Relaxed surfaces of RuNi2 (Immm)

Miller indices refer to the conventional cell with roughly a = 2.5 Å, b = 3.6 Å, c = 7.5 Å. A slab's termination, or an adsorbate's site, needn't be the most stable one. Unless it was free, the lattice is the bulk crystal's, which may come from another functional.

A (110) slab (10 Ni and 5 Ru atoms, net moment 14.1 μB), relaxed in r2SCAN:
15
Lattice="4.4044 0 0 -2.1943 3.8188 0 0 0 22.7424" pbc="T T F"
Ru 2.192 3.788 7.167
Ni 2.229 1.276 7.264
Ni -0.004 2.569 7.264
Ni 2.947 0.012 9.284
Ru 0.736 1.272 9.27
Ni -1.458 2.561 9.284
Ni 1.474 0.001 11.371
Ni -0.733 1.278 11.371
Ru 1.475 2.549 11.371
Ru 0.004 0.008 13.473
Ni 2.198 1.267 13.458
Ni 0.004 2.537 13.458
Ni 2.916 0.003 15.479
Ni -1.45 2.53 15.479
Ru 0.758 1.31 15.576

A (001) slab (8 Ni and 4 Ru atoms, net moment 7.8 μB), relaxed in r2SCAN:
12
Lattice="2.549 0 0 0 3.6014 0 0 0 28.4018" pbc="T T F"
Ni 0 0 7.329
Ru 1.275 1.801 8.467
Ni 0 0 9.784
Ni 1.275 1.801 11.021
Ru 0 0 12.294
Ni 1.275 1.801 13.561
Ni 0 0 14.84
Ru 1.275 1.801 16.107
Ni 0 0 17.381
Ni 1.275 1.801 18.618
Ru 0 0 19.934
Ni 1.275 1.801 21.073

A (013) slab (10 Ni and 5 Ru atoms, net moment 12.8 μB), relaxed in r2SCAN:
15
Lattice="2.549 0 0 1.2745 6.6117 0 0 0 22.7292" pbc="T T F"
Ni 2.549 1.496 7.228
Ni 1.275 3.66 7.238
Ru 2.549 5.88 7.24
Ni 2.549 0.002 9.285
Ru 1.275 2.213 9.283
Ni 2.549 4.426 9.268
Ni 1.275 0.748 11.36
Ni 2.549 2.958 11.369
Ru 1.275 5.159 11.365
Ru 2.549 1.492 13.446
Ni 1.275 3.703 13.444
Ni 2.549 5.891 13.462
Ni 2.549 0.046 15.491
Ni 1.275 2.21 15.501
Ru 2.549 4.437 15.489

A (015) slab (16 Ni and 8 Ru atoms, net moment 18.8 μB), relaxed in r2SCAN:
24
Lattice="2.549 0 0 1.2745 9.7773 0 0 0 25.1891" pbc="T T F"
Ni 1.275 8.721 7.323
Ru 2.549 6.597 7.738
Ni 1.275 4.455 8.188
Ni 2.549 2.344 8.626
Ru 1.275 0.213 9.041
Ni 1.275 7.794 9.555
Ni 2.549 5.636 10.022
Ru 1.275 3.476 10.486
Ni 2.549 1.327 10.961
Ni 2.549 8.963 11.401
Ru 1.275 6.808 11.899
Ni 2.549 4.652 12.361
Ni 1.275 2.496 12.828
Ru 2.549 0.341 13.29
Ni 2.549 7.963 13.788
Ni 1.275 5.822 14.228
Ru 2.549 3.673 14.703
Ni 1.275 1.512 15.167
Ni 1.275 9.132 15.634
Ru 2.549 6.935 16.148
Ni 1.275 4.804 16.563
Ni 2.549 2.694 17.001
Ru 1.275 0.552 17.451
Ni 1.275 8.205 17.866

A (012) slab (16 Ni and 8 Ru atoms, net moment 19.5 μB), relaxed in r2SCAN:
24
Lattice="2.549 0 0 0 10.4885 0 0 0 24.4523" pbc="T T F"
Ni 0 6.836 7.338
Ru 1.275 8.959 7.714
Ni 0 0.644 8.101
Ni 1.275 2.761 8.526
Ru 0 4.924 8.915
Ni 1.275 7.112 9.416
Ni 0 9.26 9.856
Ru 1.275 0.938 10.25
Ni 0 3.096 10.673
Ni 1.275 5.252 11.11
Ru 0 7.417 11.593
Ni 1.275 9.578 12.015
Ni 0 1.254 12.438
Ru 1.275 3.415 12.859
Ni 0 5.58 13.342
Ni 1.275 7.736 13.779
Ru 0 9.894 14.202
Ni 1.275 1.572 14.597
Ni 0 3.72 15.037
Ru 1.275 5.908 15.538
Ni 0 8.071 15.926
Ni 1.275 10.188 16.351
Ru 0 1.873 16.739
Ni 1.275 3.996 17.115
